Relaxed structures from a DFT study of P on Ge's site at the I3 (T2) stacking fault on (0001) in Ge (P63/mmc)

They can include metastable forms, forms that only their symmetry keeps from distorting, and reference structures, such as a clean host or a free molecule. Many lattices were held, and may come from another functional. Learned potentials proposed many of the starting structures, and made any amorphous part.

A periodic cell with the fault and a point defect at one site (191 Ge and 1 P atoms, charge +1), relaxed in r2SCAN:
192
Lattice="11.9986 -6.9274 0 0 13.8548 0 0 0 26.3789" pbc="T T T"
Ge 5.999 -3.461 0.019
Ge 9.995 -3.46 0.016
Ge 0.018 0.011 0.017
Ge 3.983 0.011 0.017
Ge 7.998 0.001 0.02
Ge 2 3.445 0.017
Ge 6.005 3.468 0.017
Ge 10 3.466 0.019
Ge 0.002 6.927 0.019
Ge 3.999 6.927 0.02
Ge 8.002 6.928 0.019
Ge 2 10.386 0.017
Ge 9.985 -3.454 2.483
Ge 5.99 -3.449 2.488
Ge 0.027 0.016 2.502
Ge 3.975 0.015 2.503
Ge 7.983 0.003 2.488
Ge 2 3.435 2.502
Ge 6.015 3.473 2.483
Ge 10.01 3.479 2.488
Ge 0.008 6.912 2.488
Ge 3.993 6.912 2.488
Ge 8.018 6.93 2.488
Ge 2.001 10.375 2.483
Ge 10.011 -5.749 3.34
Ge 7.99 -2.304 3.333
Ge 11.984 -2.331 3.34
P 2 1.155 3.322
Ge 5.987 1.179 3.34
Ge 9.999 1.155 3.327
Ge 4.014 4.596 3.34
Ge 8.008 4.624 3.333
Ge 2 8.072 3.333
Ge 5.999 8.082 3.326
Ge 0.027 11.544 3.34
Ge 3.973 11.544 3.34
Ge 9.988 -5.765 5.805
Ge 7.998 -2.308 5.801
Ge 11.986 -2.303 5.805
Ge 2 1.155 5.768
Ge 6.01 1.163 5.805
Ge 9.999 1.155 5.797
Ge 4.012 4.624 5.805
Ge 8.001 4.619 5.801
Ge 2 8.081 5.801
Ge 5.999 8.082 5.797
Ge 0.001 11.532 5.805
Ge 3.998 11.533 5.805
Ge 6.005 -3.466 6.633
Ge 9.995 -3.46 6.641
Ge 4.012 -0.006 6.604
Ge 8.005 -0.001 6.634
Ge 2.001 3.478 6.604
Ge 6.005 3.467 6.641
Ge 9.995 3.461 6.634
Ge 0 6.934 6.633
Ge 4.001 6.934 6.634
Ge 7.995 6.926 6.634
Ge 11.988 6.921 6.604
Ge 2.001 10.386 6.641
Ge 5.999 -3.464 9.106
Ge 9.996 -3.462 9.112
Ge 0.009 0.006 9.09
Ge 3.99 0.006 9.091
Ge 7.999 0.001 9.107
Ge 2 3.453 9.091
Ge 6.002 3.466 9.112
Ge 9.999 3.463 9.107
Ge 0 6.927 9.106
Ge 4 6.927 9.107
Ge 7.999 6.928 9.106
Ge 2 10.388 9.112
Ge 10.001 -5.774 9.925
Ge 3.998 -2.306 9.925
Ge 7.995 -2.308 9.934
Ge 1.998 1.154 9.933
Ge 5.995 1.153 9.925
Ge 9.998 1.154 9.933
Ge 0.002 4.616 9.925
Ge 3.996 4.616 9.925
Ge 8.001 4.619 9.934
Ge 1.999 8.079 9.934
Ge 5.998 8.082 9.933
Ge -0.001 11.549 9.925
Ge 10.002 -5.775 12.38
Ge 4.001 -2.305 12.38
Ge 7.999 -2.308 12.386
Ge 2 1.155 12.387
Ge 5.997 1.153 12.38
Ge 9.999 1.155 12.385
Ge 0.004 4.618 12.38
Ge 3.996 4.618 12.38
Ge 8 4.619 12.386
Ge 2 8.082 12.386
Ge 6 8.083 12.385
Ge 0 11.55 12.38
Ge 8.001 -4.619 13.207
Ge 1.999 -1.155 13.209
Ge 5.999 -1.154 13.212
Ge 10 -1.156 13.207
Ge -0.001 2.31 13.208
Ge 4 2.309 13.209
Ge 7.997 2.308 13.207
Ge 1.999 5.773 13.211
Ge 5.997 5.772 13.207
Ge 9.998 5.773 13.211
Ge 0 9.239 13.207
Ge 3.999 9.239 13.207
Ge 7.999 -4.619 15.685
Ge 1.999 -1.155 15.686
Ge 5.999 -1.154 15.689
Ge 9.999 -1.155 15.685
Ge -0.001 2.31 15.686
Ge 3.999 2.309 15.686
Ge 7.998 2.309 15.685
Ge 1.999 5.773 15.689
Ge 5.998 5.773 15.685
Ge 9.998 5.773 15.689
Ge -0.001 9.238 15.685
Ge 3.999 9.237 15.685
Ge 9.999 -5.772 16.512
Ge 4 -2.309 16.512
Ge 8 -2.309 16.513
Ge 2 1.155 16.511
Ge 6 1.156 16.512
Ge 9.999 1.155 16.511
Ge 0 4.619 16.512
Ge 4 4.619 16.512
Ge 7.998 4.618 16.513
Ge 2 8.084 16.513
Ge 5.999 8.083 16.511
Ge 0.001 11.546 16.512
Ge 9.997 -5.772 18.965
Ge 7.998 -2.309 18.967
Ge 11.996 -2.309 18.965
Ge 1.998 1.154 18.964
Ge 5.999 1.156 18.965
Ge 9.997 1.154 18.966
Ge 4 4.618 18.965
Ge 7.997 4.618 18.967
Ge 1.998 8.082 18.967
Ge 5.998 8.082 18.966
Ge -0.001 11.544 18.965
Ge 3.998 11.544 18.965
Ge 11.997 -6.928 19.786
Ge 5.998 -3.463 19.792
Ge 9.999 -3.464 19.793
Ge 4 0 19.786
Ge 7.998 0.001 19.792
Ge 1.999 3.465 19.786
Ge 5.998 3.464 19.794
Ge 9.999 3.464 19.792
Ge -0.001 6.927 19.792
Ge 3.999 6.927 19.792
Ge 7.999 6.928 19.791
Ge 1.999 10.392 19.793
Ge 5.999 -3.463 22.267
Ge 10 -3.463 22.269
Ge 4.003 -0.001 22.259
Ge 7.999 0.002 22.268
Ge 2 3.468 22.259
Ge 5.999 3.464 22.27
Ge 10.001 3.465 22.267
Ge 0 6.927 22.267
Ge 4.001 6.927 22.267
Ge 8.001 6.93 22.267
Ge 11.996 6.927 22.26
Ge 2 10.393 22.269
Ge 10.002 -5.773 23.099
Ge 3.999 -2.305 23.099
Ge 7.998 -2.308 23.094
Ge 1.999 1.155 23.072
Ge 5.996 1.154 23.099
Ge 9.999 1.155 23.097
Ge 0.002 4.616 23.099
Ge 3.997 4.616 23.099
Ge 8 4.619 23.093
Ge 2 8.082 23.093
Ge 5.999 8.082 23.097
Ge 0 11.549 23.099
Ge 2 1.155 25.539
Ge 10 -5.771 25.574
Ge 3.997 -2.309 25.574
Ge 7.995 -2.307 25.564
Ge 11.997 -2.311 25.574
Ge 5.998 1.157 25.575
Ge 9.998 1.155 25.569
Ge 4 4.617 25.575
Ge 8.002 4.621 25.563
Ge 2 8.078 25.564
Ge 5.999 8.082 25.569
Ge 0.002 11.546 25.575

A periodic cell with the fault and a point defect at one site (191 Ge and 1 P atoms, charge +1), relaxed in r2SCAN:
192
Lattice="11.9986 -6.9274 0 0 13.8548 0 0 0 26.3789" pbc="T T T"
Ge 6.01 -3.468 0.031
Ge 10.026 -3.461 0.037
P 0.001 0.001 0.019
Ge 3.988 -0.023 0.038
Ge 8 0.001 0.025
Ge 1.974 3.466 0.038
Ge 5.991 3.459 0.031
Ge 9.985 3.487 0.037
Ge 0.001 6.939 0.031
Ge 4 6.928 0.025
Ge 8.012 6.905 0.037
Ge 2.015 10.414 0.038
Ge 6.002 -3.464 2.499
Ge 10.001 -3.449 2.502
Ge 0.001 0.001 2.466
Ge 4.011 -0.007 2.502
Ge 8 0.001 2.495
Ge 1.999 3.478 2.502
Ge 5.998 3.463 2.499
Ge 9.987 3.459 2.502
Ge 0.001 6.93 2.499
Ge 4 6.928 2.495
Ge 7.989 6.92 2.502
Ge 2.013 10.386 2.502
Ge 9.986 -5.765 3.301
Ge 4.004 -2.312 3.338
Ge 7.994 -2.305 3.331
Ge 9.998 1.15 3.331
Ge 2.012 1.162 3.301
Ge 6.004 1.157 3.332
Ge 0 4.625 3.338
Ge 4.004 4.622 3.331
Ge 7.994 4.616 3.338
Ge 2 8.077 3.331
Ge 5.994 8.084 3.331
Ge 0 11.532 3.301
Ge 10.008 -5.778 5.785
Ge 4.002 -2.31 5.806
Ge 7.999 -2.308 5.801
Ge 1.99 1.15 5.785
Ge 5.999 1.154 5.802
Ge 9.998 1.155 5.801
Ge 0 4.622 5.806
Ge 3.999 4.619 5.801
Ge 7.996 4.617 5.806
Ge 2 8.083 5.801
Ge 5.999 8.082 5.801
Ge 0 11.557 5.785
Ge 6.003 -3.464 6.633
Ge 10 -3.466 6.623
Ge 0.001 0.001 6.63
Ge 3.997 0.002 6.623
Ge 8 0.001 6.632
Ge 2 3.461 6.623
Ge 5.997 3.463 6.633
Ge 10.002 3.467 6.623
Ge 0.001 6.932 6.633
Ge 4 6.928 6.632
Ge 8.003 6.93 6.623
Ge 1.998 10.394 6.623
Ge 5.999 -3.463 9.106
Ge 9.998 -3.466 9.1
Ge 0 0 9.106
Ge 3.997 0.002 9.1
Ge 7.999 0.001 9.106
Ge 2 3.461 9.1
Ge 5.999 3.464 9.106
Ge 10.001 3.465 9.1
Ge 0 6.928 9.106
Ge 3.999 6.928 9.106
Ge 8.001 6.93 9.1
Ge 1.997 10.393 9.1
Ge 9.998 -5.773 9.93
Ge 3.997 -2.308 9.926
Ge 7.999 -2.31 9.929
Ge 11.997 -2.311 9.926
Ge 1.999 1.155 9.93
Ge 5.997 1.154 9.929
Ge 9.998 1.156 9.929
Ge 3.997 4.618 9.929
Ge 7.999 4.619 9.925
Ge 1.999 8.083 9.929
Ge 5.999 8.081 9.929
Ge -0.001 11.546 9.93
Ge 9.999 -5.772 12.383
Ge 3.999 -2.308 12.38
Ge 8 -2.308 12.382
Ge 2 1.155 12.383
Ge 5.999 1.155 12.382
Ge 9.998 1.156 12.382
Ge 0 4.619 12.38
Ge 3.999 4.619 12.382
Ge 7.999 4.619 12.38
Ge 2 8.084 12.382
Ge 6 8.082 12.382
Ge 0 11.547 12.383
Ge 7.998 -4.618 13.207
Ge 1.999 -1.154 13.207
Ge 5.999 -1.155 13.208
Ge 9.999 -1.154 13.208
Ge -0.001 2.31 13.207
Ge 3.999 2.31 13.207
Ge 7.998 2.31 13.208
Ge 1.998 5.774 13.208
Ge 5.998 5.773 13.208
Ge 9.998 5.773 13.207
Ge -0.001 9.237 13.207
Ge 3.999 9.237 13.208
Ge 7.997 -4.617 15.684
Ge 2 -1.155 15.685
Ge 5.999 -1.155 15.686
Ge 9.999 -1.153 15.686
Ge -0.001 2.311 15.684
Ge 4 2.31 15.684
Ge 7.997 2.31 15.686
Ge 1.998 5.774 15.686
Ge 5.998 5.772 15.686
Ge 9.997 5.773 15.684
Ge -0.001 9.236 15.684
Ge 4 9.237 15.686
Ge 9.998 -5.771 16.506
Ge 3.999 -2.308 16.513
Ge 8 -2.308 16.512
Ge 2.001 1.156 16.506
Ge 5.999 1.154 16.512
Ge 9.998 1.157 16.512
Ge 0 4.619 16.513
Ge 3.998 4.619 16.512
Ge 7.999 4.619 16.513
Ge 2 8.084 16.512
Ge 6 8.082 16.512
Ge 0 11.546 16.506
Ge 9.994 -5.771 18.958
Ge 3.997 -2.308 18.968
Ge 7.999 -2.309 18.966
Ge 2.002 1.156 18.958
Ge 5.997 1.154 18.966
Ge 9.997 1.156 18.966
Ge -0.001 4.618 18.967
Ge 3.997 4.618 18.966
Ge 7.999 4.619 18.967
Ge 1.999 8.083 18.966
Ge 5.999 8.081 18.966
Ge -0.001 11.542 18.958
Ge 5.999 -3.463 19.788
Ge 9.999 -3.466 19.793
Ge -0.001 0.001 19.766
Ge 3.996 0.002 19.794
Ge 7.999 0.001 19.792
Ge 1.999 3.461 19.794
Ge 5.998 3.464 19.789
Ge 10.001 3.467 19.794
Ge -0.001 6.929 19.789
Ge 3.999 6.928 19.792
Ge 8.002 6.929 19.793
Ge 1.997 10.394 19.794
Ge 0.001 0.001 22.236
Ge 6.004 -3.465 22.261
Ge 10.002 -3.462 22.271
Ge 3.999 -0.001 22.272
Ge 8 0.001 22.267
Ge 1.998 3.465 22.272
Ge 5.997 3.463 22.262
Ge 9.999 3.467 22.272
Ge 0.001 6.932 22.262
Ge 4 6.929 22.267
Ge 8.001 6.927 22.272
Ge 2.002 10.394 22.272
Ge 10.016 -5.782 23.093
Ge 4.004 -2.312 23.094
Ge 8 -2.31 23.096
Ge 1.983 1.145 23.094
Ge 5.997 1.155 23.096
Ge 10 1.157 23.096
Ge 0 4.624 23.093
Ge 3.999 4.617 23.096
Ge 7.994 4.616 23.093
Ge 1.999 8.084 23.096
Ge 6.001 8.083 23.096
Ge 0 11.566 23.093
Ge 10.024 -5.787 25.578
Ge 4.014 -2.317 25.561
Ge 8.009 -2.322 25.565
Ge 1.973 1.14 25.579
Ge 5.981 1.153 25.565
Ge 10.005 1.171 25.565
Ge 0 4.635 25.56
Ge 3.989 4.604 25.565
Ge 7.984 4.61 25.56
Ge 1.993 8.098 25.565
Ge 6.016 8.08 25.565
Ge 0 11.576 25.579
